Relaxed structures from a DFT study of interstitial C at the coincidence interface of tetragonal MoSi2(110) with N-terminated TiN(111)

They can include metastable forms and reference structures, such as a clean host or a free molecule. Learned potentials proposed many of the starting structures, and made any amorphous part.

A periodic cell (CMo26N36Si52Ti27), relaxed in r2SCAN with the first 30 atoms held:
142
Lattice="9.0347 0 0 4.4959 7.8367 0 1.022 0.5919 23.6454" pbc="T T T"
Ti 1.481 0.875 19.153
Ti 4.508 0.895 19.246
Ti 7.517 0.874 19.198
Ti 2.994 3.488 19.2
Ti 5.972 3.499 19.177
Ti 9.009 3.476 19.153
Ti 4.486 6.066 19.177
Ti 10.533 6.091 19.246
Ti 7.482 6.087 19.255
N 4.514 2.606 20.216
N 9.011 5.101 20.225
N 6.029 5.245 20.211
N 12.02 5.245 20.216
N 7.388 7.903 20.225
N 10.524 2.616 20.314
N 10.594 7.89 20.313
N 7.52 2.629 20.369
N 13.536 7.84 20.369
Mo 9.047 1.76 21.849
Si 6.799 3.035 22.034
Si 11.227 3.023 22.005
Si 9.047 4.551 21.963
Si 13.53 7.013 22.034
Si 6.929 8.209 21.963
Si 11.17 8.223 22.036
Mo 4.515 1.828 22.251
Mo 6.718 5.645 22.257
Mo 11.346 5.633 22.251
Si 4.536 4.381 22.397
Si 8.975 6.952 22.472
Si 6.921 0.527 0.703
Si 9.11 1.795 0.651
Mo 6.887 3.108 0.737
Mo 4.604 7.05 0.738
Si 2.365 0.538 0.764
Si 4.629 1.806 0.763
Mo 2.349 3.112 0.815
Si 4.641 4.439 0.817
Si 9.159 4.406 0.763
Si 11.385 5.739 0.765
Mo 9.153 7.052 0.81
Si 6.847 5.717 0.856
Mo 3.511 1.16 3.03
Mo 8.027 1.167 3.008
Si 5.786 2.476 3.001
Si 10.283 2.473 3.025
Si 3.473 3.761 3.027
Si 8.009 3.761 3.008
Mo 5.753 5.081 3.035
Mo 10.271 5.089 3.034
Si 8.035 6.403 3.038
Si 12.544 6.407 3.005
Si 5.727 7.694 3.01
Si 10.267 7.697 3.034
Si 2.393 0.52 5.269
Si 6.93 0.527 5.278
Si 4.629 1.814 5.276
Si 9.147 1.811 5.283
Mo 2.376 3.12 5.281
Mo 6.903 3.122 5.275
Si 4.642 4.438 5.281
Si 9.168 4.438 5.28
Si 6.881 5.734 5.278
Si 11.397 5.732 5.28
Mo 4.625 7.051 5.279
Mo 9.152 7.051 5.282
Mo 3.509 1.176 7.529
Si 5.794 2.491 7.511
Si 3.479 3.783 7.546
Si 8.043 3.791 7.548
Mo 5.768 5.096 7.503
Mo 10.289 5.08 7.532
Si 8.038 6.4 7.522
Si 12.563 6.386 7.55
Si 10.305 7.702 7.53
Mo 8.056 1.164 7.575
Si 10.285 2.471 7.578
Si 5.765 7.692 7.566
Si 4.504 1.961 9.632
Mo 6.863 3.171 9.694
Si 4.678 4.45 9.748
Si 6.94 5.709 9.731
Mo 9.207 7.069 9.689
Si 7.074 0.314 9.8
Mo 2.374 3.16 9.818
Si 9.112 4.549 9.828
Si 11.386 5.7 9.803
Mo 4.7 6.946 9.799
Si 2.479 0.392 9.867
Si 9.149 1.794 9.944
C 5.784 1.23 10.718
Si 5.976 2.593 11.931
Mo 1.408 0.932 12.027
Mo 8.936 3.35 12.006
Si 3.049 3.539 12.146
Si 9.108 6.953 12.143
Si 4.615 6.131 12.185
N 12.246 5.161 12.943
N 4.506 2.765 12.968
N 9.009 5.321 13.048
N 7.306 2.575 13.097
N 10.706 2.759 13.081
N 13.501 7.688 13.129
N 7.628 7.789 13.068
N 5.889 5.325 13.176
N 10.369 7.696 13.253
Ti 9.015 1.726 14.124
Ti 7.478 4.396 14.132
Ti 11.925 7.008 14.233
Ti 3.01 1.673 14.289
Ti 10.452 4.404 14.339
Ti 6.077 7.008 14.304
Ti 5.998 1.654 14.379
Ti 4.548 4.376 14.419
Ti 8.948 6.963 14.544
N 8.99 3.485 15.448
N 1.479 0.897 15.491
N 7.519 0.856 15.471
N 2.996 3.495 15.503
N 6 3.489 15.521
N 4.477 6.092 15.545
N 4.484 0.895 15.569
N 7.468 6.062 15.568
N 10.526 6.079 15.551
Ti 4.47 2.613 16.748
Ti 7.506 2.62 16.672
Ti 10.531 2.616 16.681
Ti 6.029 5.23 16.724
Ti 13.495 7.842 16.689
Ti 8.999 5.23 16.758
Ti 12.01 5.229 16.752
Ti 10.484 7.802 16.771
Ti 7.506 7.858 16.778
N 6.025 1.744 17.946
N 9.004 1.74 17.934
N 7.507 4.334 17.939
N 10.512 4.348 17.938
N 5.977 6.979 17.935
N 2.978 1.753 17.952
N 4.492 4.354 17.965
N 8.997 6.965 18.008
N 12.025 6.983 17.953

A slab (CMo26N36Si52Ti27, net moment 0.7 μB), relaxed in r2SCAN with the first 30 atoms held:
142
Lattice="9.0347 0 0 4.4959 7.8367 0 0 0 35.65" pbc="T T F"
Ti 1.481 0.875 12.351
Ti 4.508 0.895 12.445
Ti 7.517 0.874 12.396
Ti 2.994 3.488 12.399
Ti 5.972 3.499 12.375
Ti 9.009 3.476 12.351
Ti 4.486 6.066 12.375
Ti 10.533 6.091 12.445
Ti 7.482 6.087 12.453
N 2.892 0.066 13.424
N 4.514 2.606 13.414
N 9.011 5.101 13.424
N 6.029 5.245 13.409
N 12.02 5.245 13.414
N 6.098 0.053 13.511
N 10.524 2.616 13.512
N 0.005 0.003 13.567
N 7.52 2.629 13.567
Mo 9.047 1.76 15.047
Si 2.433 0.372 15.161
Si 6.674 0.386 15.235
Si 2.192 3.023 15.203
Si 6.799 3.035 15.232
Si 9.047 4.551 15.161
Si 4.495 7.013 15.232
Mo 4.515 1.828 15.449
Mo 11.346 5.633 15.449
Mo 6.718 5.645 15.455
Si 4.536 4.381 15.595
Si 8.975 6.952 15.67
N 2.998 0.001 6.501
N 6.01 0.002 6.505
N 9.02 0.001 6.502
N 4.497 2.613 6.504
N 7.507 2.613 6.502
N 10.519 2.613 6.5
N 5.995 5.226 6.502
N 9.007 5.226 6.501
N 12.018 5.227 6.504
Ti 2.991 1.741 7.241
Ti 6 1.741 7.247
Ti 9.014 1.741 7.234
Ti 4.49 4.354 7.247
Ti 7.501 4.354 7.242
Ti 10.512 4.355 7.241
Ti 5.988 6.966 7.242
Ti 9 6.966 7.247
Ti 12.01 6.965 7.247
N 1.497 0.873 8.787
N 4.506 0.868 8.789
N 7.514 0.873 8.792
N 2.989 3.485 8.782
N 6.004 3.486 8.78
N 9.016 3.49 8.787
N 4.491 6.099 8.78
N 7.51 6.103 8.783
N 10.509 6.103 8.788
Ti 3.012 0.008 9.9
Ti 6.017 0.006 9.921
Ti 9.022 0 9.893
Ti 4.508 2.617 9.909
Ti 7.507 2.615 9.893
Ti 10.533 2.622 9.878
Ti 6.01 5.234 9.899
Ti 9.019 5.235 9.899
Ti 12.027 5.234 9.909
N 2.994 1.748 11.124
N 6.013 1.745 11.138
N 9.014 1.742 11.128
N 7.511 4.358 11.121
N 10.519 4.354 11.124
N 5.997 6.973 11.121
N 12.019 6.974 11.138
N 4.494 4.357 11.15
N 9.01 6.972 11.154
Si 10.126 2.385 17.5
Si 3.378 1.129 17.615
Si 7.935 1.116 17.558
Si 5.642 2.396 17.616
Mo 7.901 3.698 17.589
Si 10.174 4.995 17.615
Si 12.4 6.328 17.617
Mo 5.618 7.639 17.589
Mo 3.365 3.702 17.666
Si 5.654 5.028 17.669
Si 7.862 6.307 17.709
Mo 10.166 7.642 17.657
Si 2.241 0.445 19.869
Si 6.777 0.446 19.891
Mo 4.518 1.745 19.89
Mo 9.036 1.754 19.868
Si 2.258 3.062 19.883
Si 6.792 3.064 19.856
Si 4.482 4.349 19.89
Si 9.015 4.349 19.871
Mo 6.76 5.669 19.891
Mo 11.276 5.677 19.888
Si 4.516 6.992 19.857
Si 9.039 6.988 19.896
Si 3.396 1.11 22.143
Si 7.924 1.111 22.13
Si 5.634 2.404 22.136
Si 10.154 2.4 22.149
Mo 3.378 3.714 22.149
Mo 7.899 3.713 22.134
Si 10.17 5.022 22.147
Si 7.875 6.315 22.15
Si 12.401 6.316 22.133
Mo 5.628 7.629 22.14
Mo 10.15 7.628 22.149
Si 5.641 5.02 22.161
Si 2.247 0.436 24.41
Si 6.79 0.449 24.387
Mo 4.509 1.77 24.395
Mo 9.039 1.761 24.389
Si 6.774 3.064 24.41
Si 4.495 4.359 24.444
Si 8.999 4.352 24.393
Mo 6.761 5.66 24.404
Mo 11.293 5.658 24.427
Si 4.511 6.974 24.402
Si 9.029 6.984 24.391
Si 2.261 3.061 24.484
Si 3.508 1.03 26.609
Si 7.886 1.099 26.649
Mo 7.893 3.724 26.62
Si 10.094 5.09 26.555
Mo 5.626 7.604 26.576
Mo 10.165 7.642 26.557
Si 10.023 2.288 26.737
Si 5.646 2.406 26.651
Si 5.648 5.009 26.749
Si 7.872 6.371 26.724
Si 12.426 6.357 26.726
Mo 3.373 3.68 26.765
Mo 2.384 1.539 28.636
Mo 10.063 3.865 28.641
Si 10.223 6.341 28.653
Si 7.826 5.019 28.775
Si 6.357 6.787 28.838
C 3.071 3.409 28.906
Si 3.433 5.191 29.028

A slab (CMo26N36Si52Ti27, net moment 1.4 μB), relaxed in r2SCAN with the first 30 atoms held:
142
Lattice="9.0347 0 0 4.4959 7.8367 0 0 0 35.65" pbc="T T F"
Ti 1.481 0.875 12.351
Ti 4.508 0.895 12.445
Ti 7.517 0.874 12.396
Ti 2.994 3.488 12.399
Ti 5.972 3.499 12.375
Ti 9.009 3.476 12.351
Ti 4.486 6.066 12.375
Ti 10.533 6.091 12.445
Ti 7.482 6.087 12.453
N 2.892 0.066 13.424
N 4.514 2.606 13.414
N 9.011 5.101 13.424
N 6.029 5.245 13.409
N 12.02 5.245 13.414
N 6.098 0.053 13.511
N 10.524 2.616 13.512
N 0.005 0.003 13.567
N 7.52 2.629 13.567
Mo 9.047 1.76 15.047
Si 2.433 0.372 15.161
Si 6.674 0.386 15.235
Si 2.192 3.023 15.203
Si 6.799 3.035 15.232
Si 9.047 4.551 15.161
Si 4.495 7.013 15.232
Mo 4.515 1.828 15.449
Mo 11.346 5.633 15.449
Mo 6.718 5.645 15.455
Si 4.536 4.381 15.595
Si 8.975 6.952 15.67
N 2.998 0.001 6.501
N 6.01 0.002 6.505
N 9.02 0.001 6.502
N 4.497 2.613 6.504
N 7.507 2.613 6.502
N 10.519 2.613 6.5
N 5.995 5.226 6.502
N 9.007 5.226 6.501
N 12.018 5.227 6.504
Ti 2.991 1.741 7.242
Ti 6 1.741 7.247
Ti 9.014 1.741 7.234
Ti 4.49 4.354 7.247
Ti 7.501 4.354 7.242
Ti 10.512 4.355 7.242
Ti 5.989 6.966 7.242
Ti 9 6.966 7.247
Ti 12.01 6.965 7.247
N 1.497 0.873 8.787
N 4.506 0.868 8.789
N 7.514 0.873 8.792
N 2.989 3.485 8.782
N 6.004 3.486 8.78
N 9.016 3.49 8.787
N 4.491 6.099 8.78
N 7.51 6.103 8.783
N 10.509 6.103 8.789
Ti 3.012 0.008 9.9
Ti 6.017 0.006 9.921
Ti 9.022 0 9.893
Ti 4.508 2.616 9.909
Ti 7.507 2.615 9.893
Ti 10.534 2.622 9.878
Ti 6.01 5.234 9.898
Ti 9.019 5.235 9.9
Ti 12.027 5.234 9.909
N 2.994 1.748 11.124
N 6.013 1.745 11.139
N 9.014 1.741 11.129
N 7.512 4.358 11.121
N 10.519 4.354 11.124
N 5.997 6.973 11.121
N 12.019 6.974 11.139
N 4.494 4.357 11.151
N 9.01 6.972 11.154
Si 10.126 2.385 17.503
Si 3.377 1.128 17.615
Si 7.934 1.116 17.56
Si 5.643 2.396 17.616
Mo 7.901 3.698 17.586
Si 10.173 4.994 17.615
Si 12.401 6.329 17.617
Mo 5.618 7.639 17.587
Mo 3.364 3.702 17.664
Si 5.654 5.028 17.669
Si 7.863 6.308 17.71
Mo 10.166 7.642 17.657
Si 2.239 0.444 19.872
Si 6.779 0.447 19.892
Mo 4.517 1.746 19.886
Mo 9.035 1.754 19.865
Si 2.256 3.061 19.882
Si 6.791 3.063 19.856
Si 4.482 4.35 19.889
Si 9.017 4.349 19.871
Mo 6.76 5.669 19.888
Mo 11.277 5.676 19.886
Si 4.516 6.992 19.861
Si 9.038 6.988 19.897
Si 3.392 1.109 22.145
Si 7.924 1.109 22.141
Si 5.632 2.402 22.133
Si 10.153 2.398 22.148
Mo 3.377 3.712 22.139
Mo 7.897 3.712 22.13
Si 7.873 6.317 22.144
Si 12.4 6.317 22.136
Mo 5.626 7.627 22.14
Mo 10.15 7.631 22.138
Si 5.636 5.02 22.162
Si 10.172 5.024 22.157
Si 2.242 0.439 24.432
Si 6.793 0.44 24.401
Mo 4.51 1.762 24.375
Mo 9.044 1.753 24.397
Si 6.773 3.059 24.395
Si 9 4.346 24.382
Si 4.477 4.364 24.442
Mo 6.758 5.666 24.4
Mo 11.278 5.668 24.403
Si 4.51 6.973 24.429
Si 9.026 6.992 24.376
Si 2.259 3.062 24.474
Si 10.049 5.121 26.515
Mo 10.166 7.668 26.546
Si 3.506 1.06 26.619
Si 5.638 2.428 26.629
Mo 7.882 3.723 26.601
Mo 5.629 7.599 26.635
Si 7.892 1.093 26.658
Mo 3.377 3.707 26.691
Si 5.656 5.008 26.691
Si 7.888 6.372 26.694
Si 10.049 2.317 26.774
Si 12.439 6.356 26.948
C 2.984 5.176 28.447
Mo 10.217 3.964 28.635
Si 10.439 6.401 28.644
Mo 2.485 1.634 28.684
Si 7.891 4.973 28.748
Si 6.675 6.943 28.821
Si 3.748 3.736 29.28

A slab (CMo26N36Si52Ti27, net moment 1.1 μB), relaxed in r2SCAN with the first 30 atoms held:
142
Lattice="9.0347 0 0 4.4959 7.8367 0 0 0 35.65" pbc="T T F"
Ti 1.481 0.875 12.351
Ti 4.508 0.895 12.445
Ti 7.517 0.874 12.396
Ti 2.994 3.488 12.399
Ti 5.972 3.499 12.375
Ti 9.009 3.476 12.351
Ti 4.486 6.066 12.375
Ti 10.533 6.091 12.445
Ti 7.482 6.087 12.453
N 2.892 0.066 13.424
N 4.514 2.606 13.414
N 9.011 5.101 13.424
N 6.029 5.245 13.409
N 12.02 5.245 13.414
N 6.098 0.053 13.511
N 10.524 2.616 13.512
N 0.005 0.003 13.567
N 7.52 2.629 13.567
Mo 9.047 1.76 15.047
Si 2.433 0.372 15.161
Si 6.674 0.386 15.235
Si 2.192 3.023 15.203
Si 6.799 3.035 15.232
Si 9.047 4.551 15.161
Si 4.495 7.013 15.232
Mo 4.515 1.828 15.449
Mo 11.346 5.633 15.449
Mo 6.718 5.645 15.455
Si 4.536 4.381 15.595
Si 8.975 6.952 15.67
N 2.998 0.001 6.501
N 6.01 0.002 6.505
N 9.02 0.001 6.502
N 4.497 2.613 6.504
N 7.507 2.613 6.502
N 10.519 2.613 6.5
N 5.995 5.226 6.502
N 9.007 5.226 6.501
N 12.018 5.227 6.504
Ti 2.991 1.741 7.242
Ti 6 1.741 7.247
Ti 9.014 1.741 7.234
Ti 4.49 4.354 7.247
Ti 7.501 4.354 7.242
Ti 10.512 4.355 7.242
Ti 5.989 6.966 7.242
Ti 9 6.966 7.247
Ti 12.01 6.965 7.247
N 1.497 0.873 8.787
N 4.506 0.868 8.789
N 7.514 0.873 8.792
N 2.989 3.485 8.782
N 6.004 3.486 8.78
N 9.016 3.49 8.787
N 4.491 6.099 8.78
N 7.51 6.103 8.783
N 10.509 6.103 8.789
Ti 3.012 0.008 9.9
Ti 6.017 0.006 9.921
Ti 9.022 0 9.893
Ti 4.508 2.616 9.909
Ti 7.507 2.615 9.893
Ti 10.534 2.622 9.878
Ti 6.01 5.234 9.898
Ti 9.019 5.235 9.9
Ti 12.026 5.234 9.909
N 2.994 1.748 11.124
N 6.013 1.745 11.139
N 9.014 1.741 11.129
N 7.512 4.358 11.121
N 10.519 4.354 11.124
N 5.997 6.973 11.121
N 12.019 6.974 11.139
N 4.494 4.357 11.151
N 9.01 6.972 11.154
Si 10.125 2.386 17.503
Si 3.377 1.129 17.615
Si 7.934 1.116 17.561
Si 5.643 2.397 17.617
Mo 7.9 3.699 17.586
Si 10.172 4.994 17.615
Si 12.4 6.329 17.617
Mo 5.618 7.639 17.586
Mo 3.363 3.703 17.664
Si 5.653 5.028 17.669
Si 7.862 6.308 17.71
Mo 10.166 7.642 17.657
Si 2.242 0.447 19.872
Si 6.778 0.448 19.894
Mo 4.517 1.747 19.885
Mo 9.034 1.754 19.864
Si 2.254 3.06 19.882
Si 6.79 3.064 19.859
Si 9.013 4.348 19.873
Si 4.482 4.35 19.889
Mo 6.759 5.669 19.887
Mo 11.275 5.676 19.887
Si 4.515 6.993 19.858
Si 9.037 6.99 19.896
Si 7.922 1.112 22.143
Si 5.634 2.403 22.133
Si 10.149 2.399 22.149
Mo 3.377 3.707 22.138
Mo 7.896 3.708 22.136
Si 10.164 5.02 22.145
Si 7.875 6.315 22.141
Si 12.399 6.316 22.133
Mo 5.627 7.631 22.13
Mo 10.148 7.633 22.138
Si 3.401 1.111 22.16
Si 5.638 5.018 22.164
Si 2.24 0.434 24.398
Si 6.782 0.463 24.395
Mo 4.513 1.76 24.395
Mo 9.036 1.759 24.409
Si 6.765 3.066 24.441
Si 4.484 4.345 24.429
Si 8.991 4.351 24.416
Mo 6.754 5.663 24.385
Mo 11.278 5.674 24.381
Si 4.507 6.98 24.4
Si 9.035 6.974 24.387
Si 2.248 3.062 24.467
Si 3.49 0.976 26.518
Mo 7.87 3.732 26.638
Si 5.615 5.029 26.63
Si 10.158 5.044 26.579
Mo 5.654 7.602 26.602
Mo 10.183 7.609 26.555
Si 7.888 1.091 26.673
Mo 3.339 3.75 26.663
Si 7.912 6.302 26.722
Si 12.427 6.336 26.651
Si 10.053 2.325 26.788
Si 5.69 2.384 27.061
C 4.418 2.694 28.389
Mo 2.626 1.688 28.596
Si 9.962 6.355 28.618
Mo 10.099 3.901 28.755
Si 6.635 7.006 28.792
Si 7.795 4.999 28.852
Si 3.548 4.09 29.227

A slab (CMo26N36Si52Ti27, net moment 1 μB), relaxed in r2SCAN with the first 30 atoms held:
142
Lattice="9.0347 0 0 4.4959 7.8367 0 0 0 35.65" pbc="T T F"
Ti 1.481 0.875 12.351
Ti 4.508 0.895 12.445
Ti 7.517 0.874 12.396
Ti 2.994 3.488 12.399
Ti 5.972 3.499 12.375
Ti 9.009 3.476 12.351
Ti 4.486 6.066 12.375
Ti 10.533 6.091 12.445
Ti 7.482 6.087 12.453
N 2.892 0.066 13.424
N 4.514 2.606 13.414
N 9.011 5.101 13.424
N 6.029 5.245 13.409
N 12.02 5.245 13.414
N 6.098 0.053 13.511
N 10.524 2.616 13.512
N 0.005 0.003 13.567
N 7.52 2.629 13.567
Mo 9.047 1.76 15.047
Si 2.433 0.372 15.161
Si 6.674 0.386 15.235
Si 2.192 3.023 15.203
Si 6.799 3.035 15.232
Si 9.047 4.551 15.161
Si 4.495 7.013 15.232
Mo 4.515 1.828 15.449
Mo 11.346 5.633 15.449
Mo 6.718 5.645 15.455
Si 4.536 4.381 15.595
Si 8.975 6.952 15.67
C 6.866 1.215 5.937
N 6.194 0.2 6.178
N 7.421 2.304 6.157
N 10.505 2.596 6.504
N 6.037 5.189 6.48
N 9.005 5.23 6.487
N 12.025 5.246 6.513
N 4.519 7.815 6.536
N 7.55 7.826 6.476
N 4.522 2.599 6.578
Ti 2.994 1.731 7.268
Ti 10.53 4.342 7.274
Ti 4.503 4.359 7.268
Ti 7.516 4.433 7.327
Ti 6.038 6.943 7.257
Ti 8.96 6.927 7.302
Ti 9.142 1.664 7.38
Ti 12.141 6.877 7.422
Ti 5.846 1.842 7.697
N 1.508 0.868 8.728
N 8.997 3.47 8.72
N 4.502 6.088 8.726
N 7.537 6.083 8.665
N 10.518 6.132 8.722
N 4.493 0.855 8.754
N 7.506 0.877 8.758
N 2.98 3.492 8.773
N 6.009 3.51 8.75
Ti 3.035 0.021 9.897
Ti 10.527 2.632 9.914
Ti 5.999 5.203 9.892
Ti 9.059 5.22 9.917
Ti 12.015 5.217 9.931
Ti 9.011 0.021 9.954
Ti 4.485 2.631 9.973
Ti 7.552 2.596 9.95
Ti 10.543 7.822 9.976
N 2.989 1.73 11.139
N 9.027 1.739 11.146
N 7.515 4.366 11.117
N 10.522 4.354 11.137
N 6.01 6.967 11.114
N 9.013 6.965 11.147
N 6.013 1.745 11.154
N 4.5 4.37 11.165
N 12.025 6.962 11.151
Si 10.126 2.385 17.5
Si 3.378 1.129 17.614
Si 7.935 1.117 17.555
Si 5.643 2.396 17.616
Mo 7.901 3.699 17.587
Si 10.174 4.995 17.613
Si 12.4 6.33 17.616
Mo 5.619 7.639 17.588
Mo 3.366 3.704 17.667
Si 5.655 5.029 17.67
Si 7.863 6.309 17.709
Mo 10.166 7.642 17.657
Si 2.242 0.446 19.866
Si 6.775 0.446 19.89
Mo 4.519 1.746 19.888
Mo 9.035 1.754 19.866
Si 2.259 3.062 19.883
Si 6.79 3.065 19.857
Si 9.014 4.35 19.867
Si 4.484 4.351 19.889
Mo 6.761 5.671 19.892
Mo 11.276 5.677 19.887
Si 4.517 6.992 19.859
Si 9.037 6.989 19.9
Si 3.398 1.11 22.144
Si 7.918 1.108 22.12
Si 5.632 2.403 22.142
Si 10.153 2.4 22.141
Mo 3.383 3.713 22.144
Mo 7.894 3.714 22.13
Si 10.167 5.025 22.137
Si 12.401 6.317 22.135
Mo 5.631 7.629 22.137
Mo 10.146 7.632 22.148
Si 5.643 5.022 22.17
Si 7.874 6.316 22.165
Si 2.267 0.438 24.423
Si 6.778 0.448 24.413
Mo 4.51 1.77 24.402
Mo 9.028 1.762 24.363
Si 2.274 3.073 24.436
Si 6.766 3.069 24.402
Si 8.998 4.353 24.379
Mo 6.764 5.667 24.432
Mo 11.288 5.66 24.396
Si 4.519 6.984 24.378
Si 9.036 6.993 24.414
Si 4.497 4.364 24.472
Si 10.065 5.109 26.538
Si 10.141 2.293 26.555
Mo 7.922 3.699 26.61
Si 12.471 6.354 26.62
Mo 5.636 7.618 26.567
Mo 10.198 7.626 26.568
Si 3.547 1.065 26.707
Si 7.921 1.1 26.677
Si 5.645 2.412 26.657
Mo 3.339 3.754 26.738
Si 7.897 6.393 26.795
Si 5.644 5.017 26.901
Mo 9.81 3.696 28.551
Si 11.119 5.817 28.617
Mo 2.207 1.606 28.662
Si 7.641 4.936 28.84
Si 6.436 6.865 28.82
Si 3.275 3.786 29.265

A slab (CMo26N36Si52Ti27, net moment 0.6 μB), relaxed in r2SCAN with the first 30 atoms held:
142
Lattice="9.0347 0 0 4.4959 7.8367 0 0 0 35.65" pbc="T T F"
Ti 1.481 0.875 12.351
Ti 4.508 0.895 12.445
Ti 7.517 0.874 12.396
Ti 2.994 3.488 12.399
Ti 5.972 3.499 12.375
Ti 9.009 3.476 12.351
Ti 4.486 6.066 12.375
Ti 10.533 6.091 12.445
Ti 7.482 6.087 12.453
N 2.892 0.066 13.424
N 4.514 2.606 13.414
N 9.011 5.101 13.424
N 6.029 5.245 13.409
N 12.02 5.245 13.414
N 6.098 0.053 13.511
N 10.524 2.616 13.512
N 0.005 0.003 13.567
N 7.52 2.629 13.567
Mo 9.047 1.76 15.047
Si 2.433 0.372 15.161
Si 6.674 0.386 15.235
Si 2.192 3.023 15.203
Si 6.799 3.035 15.232
Si 9.047 4.551 15.161
Si 4.495 7.013 15.232
Mo 4.515 1.828 15.449
Mo 11.346 5.633 15.449
Mo 6.718 5.645 15.455
Si 4.536 4.381 15.595
Si 8.975 6.952 15.67
N 2.998 0.001 6.501
N 6.01 0.002 6.505
N 9.02 0.001 6.502
N 4.497 2.613 6.504
N 7.507 2.613 6.502
N 10.519 2.613 6.5
N 5.995 5.226 6.502
N 9.007 5.226 6.501
N 12.018 5.227 6.504
Ti 2.991 1.741 7.242
Ti 6 1.741 7.247
Ti 9.014 1.741 7.234
Ti 4.49 4.354 7.247
Ti 7.501 4.354 7.242
Ti 10.512 4.355 7.242
Ti 5.989 6.966 7.242
Ti 9 6.966 7.247
Ti 12.01 6.965 7.247
N 1.497 0.873 8.787
N 4.506 0.868 8.789
N 7.514 0.873 8.792
N 2.989 3.485 8.782
N 6.004 3.486 8.78
N 9.016 3.49 8.787
N 4.491 6.099 8.78
N 7.51 6.104 8.783
N 10.509 6.103 8.789
Ti 3.012 0.008 9.9
Ti 6.017 0.006 9.921
Ti 9.022 0 9.893
Ti 4.508 2.617 9.909
Ti 7.507 2.615 9.893
Ti 10.534 2.622 9.878
Ti 6.01 5.234 9.899
Ti 9.019 5.235 9.899
Ti 12.027 5.234 9.91
N 2.994 1.747 11.124
N 6.013 1.745 11.138
N 9.014 1.741 11.129
N 7.511 4.358 11.121
N 10.519 4.354 11.124
N 5.997 6.973 11.121
N 12.019 6.974 11.138
N 4.494 4.357 11.151
N 9.01 6.972 11.154
Si 10.124 2.385 17.5
Si 3.377 1.128 17.614
Si 7.934 1.116 17.558
Si 5.642 2.396 17.616
Mo 7.9 3.697 17.589
Si 10.173 4.995 17.614
Si 12.4 6.328 17.616
Mo 5.617 7.639 17.591
Mo 3.365 3.703 17.666
Si 5.654 5.029 17.668
Si 7.861 6.307 17.709
Mo 10.165 7.641 17.66
Si 2.238 0.444 19.872
Si 6.776 0.445 19.891
Mo 4.515 1.746 19.891
Mo 9.033 1.754 19.869
Si 2.256 3.06 19.879
Si 6.79 3.063 19.855
Si 9.014 4.349 19.869
Si 4.483 4.35 19.885
Mo 6.761 5.668 19.892
Mo 11.277 5.675 19.89
Si 4.517 6.992 19.862
Si 9.037 6.988 19.897
Si 3.392 1.105 22.146
Si 7.923 1.107 22.13
Si 5.631 2.402 22.134
Si 10.149 2.396 22.138
Mo 3.377 3.713 22.145
Mo 7.893 3.716 22.142
Si 10.167 5.025 22.143
Si 12.4 6.318 22.139
Mo 5.628 7.622 22.146
Mo 10.147 7.63 22.145
Si 5.64 5.022 22.16
Si 7.873 6.317 22.155
Si 2.251 0.439 24.443
Si 6.791 0.449 24.384
Mo 9.047 1.742 24.387
Mo 4.51 1.756 24.386
Si 2.253 3.06 24.421
Si 6.773 3.06 24.405
Si 4.487 4.361 24.432
Si 8.999 4.352 24.389
Mo 6.752 5.677 24.442
Mo 11.285 5.67 24.41
Si 4.51 6.98 24.429
Si 9.03 6.985 24.397
Mo 10.183 7.649 26.549
Si 7.872 1.143 26.636
Mo 3.365 3.704 26.622
Mo 7.898 3.713 26.607
Si 10.096 5.075 26.56
Si 3.53 1.075 26.66
Si 5.625 2.391 26.673
Si 10.081 2.407 26.668
Si 5.642 4.936 26.726
Si 7.905 6.389 26.705
Mo 5.635 7.645 26.739
Si 12.411 6.342 26.761
Si 10.374 6.339 28.623
Mo 2.353 1.687 28.654
Mo 10.051 3.874 28.698
Si 7.761 5.09 28.73
C 1.259 0.124 28.833
Si 3.406 4.796 28.893
Si 5.57 6.127 28.923
